Relaxed structures: P-3m1 CaMg2N2(0001) on P63/mmc BN(0001)

7 cells of CaMg2N2(0001) on 13 of BN(0001), with [1-540] along [7-5-20]; the film is strained by −3.2% and −3.2% in the plane and +2.5% along its normal. The learned potential PET-MAD placed the film on the substrate, for up to three pairs of terminations. DFT then relaxed up to 6 Å on each side of the interface, with the rest of the substrate held and the rest of the film rigid, and the same atoms of each slab alone.

The strained slab of P-3m1 CaMg2N2(0001) alone (21 Ca, 42 Mg and 42 N atoms), relaxed in r2SCAN+rVV10:
105
Lattice="-2.5023 8.6682 0 -6.2557 -6.5011 0 0 0 30.24" pbc="T T F"
Mg -6.035 -4.553 6.703
Mg -4.605 -1.457 6.703
Mg -1.209 -1.148 6.703
Mg -6.571 1.329 6.703
Mg -3.175 1.639 6.704
Mg -5.141 4.424 6.703
Mg -1.745 4.734 6.703
N -6.213 -2.592 7.337
N -2.817 -2.283 7.337
N -8.18 0.194 7.337
N -4.784 0.504 7.337
N -1.388 0.813 7.337
N -6.75 3.29 7.337
N -3.354 3.599 7.337
Ca -4.426 -3.418 8.94
Ca -6.392 -0.632 8.942
Ca -2.996 -0.322 8.941
Ca -8.359 2.154 8.942
Ca -4.963 2.464 8.941
Ca -1.567 2.774 8.943
Ca -3.532 5.56 8.94
N -6.035 -4.552 10.573
N -4.605 -1.456 10.573
N -1.209 -1.147 10.573
N -6.572 1.33 10.573
N -3.175 1.64 10.573
N -5.142 4.426 10.573
N -1.745 4.735 10.573
Mg -6.214 -2.591 11.153
Mg -2.818 -2.282 11.153
Mg -8.18 0.195 11.153
Mg -4.784 0.505 11.153
Mg -1.388 0.814 11.154
Mg -6.75 3.291 11.153
Mg -3.355 3.601 11.153
Mg -6.035 -4.552 12.9
Mg -4.606 -1.456 12.9
Mg -1.21 -1.146 12.9
Mg -6.572 1.33 12.9
Mg -3.176 1.64 12.9
Mg -5.142 4.426 12.9
Mg -1.746 4.736 12.9
N -6.214 -2.591 13.479
N -2.818 -2.281 13.479
N -8.181 0.195 13.479
N -4.785 0.505 13.479
N -1.389 0.814 13.479
N -6.751 3.291 13.479
N -3.355 3.601 13.479
Ca -4.427 -3.417 15.118
Ca -6.393 -0.631 15.118
Ca -2.997 -0.321 15.118
Ca -8.359 2.156 15.118
Ca -4.963 2.465 15.118
Ca -1.567 2.775 15.118
Ca -3.533 5.561 15.118
N -6.036 -4.552 16.759
N -4.606 -1.456 16.759
N -1.21 -1.147 16.759
N -6.572 1.33 16.759
N -3.176 1.64 16.759
N -5.142 4.426 16.759
N -1.746 4.735 16.759
Mg -6.215 -2.591 17.337
Mg -2.819 -2.282 17.337
Mg -8.181 0.195 17.337
Mg -4.785 0.504 17.337
Mg -1.389 0.814 17.337
Mg -6.751 3.291 17.337
Mg -3.355 3.6 17.337
Mg -6.035 -4.552 19.086
Mg -4.605 -1.456 19.086
Mg -1.209 -1.147 19.086
Mg -6.571 1.33 19.086
Mg -3.175 1.639 19.086
Mg -5.141 4.425 19.086
Mg -1.745 4.735 19.086
N -6.213 -2.592 19.646
N -2.817 -2.282 19.646
N -8.18 0.194 19.646
N -4.784 0.504 19.646
N -1.388 0.813 19.646
N -6.75 3.29 19.646
N -3.354 3.6 19.646
Ca -4.42 -3.414 21.303
Ca -6.386 -0.627 21.303
Ca -2.99 -0.318 21.303
Ca -8.352 2.159 21.303
Ca -4.956 2.468 21.303
Ca -1.56 2.778 21.303
Ca -3.526 5.564 21.303
N -6.035 -4.553 22.916
N -4.605 -1.457 22.916
N -1.209 -1.148 22.916
N -6.571 1.329 22.916
N -3.175 1.639 22.916
N -5.141 4.425 22.916
N -1.745 4.734 22.916
Mg -6.214 -2.591 23.545
Mg -2.818 -2.282 23.545
Mg -8.18 0.195 23.545
Mg -4.784 0.504 23.545
Mg -1.388 0.814 23.545
Mg -6.75 3.29 23.545
Mg -3.354 3.6 23.545
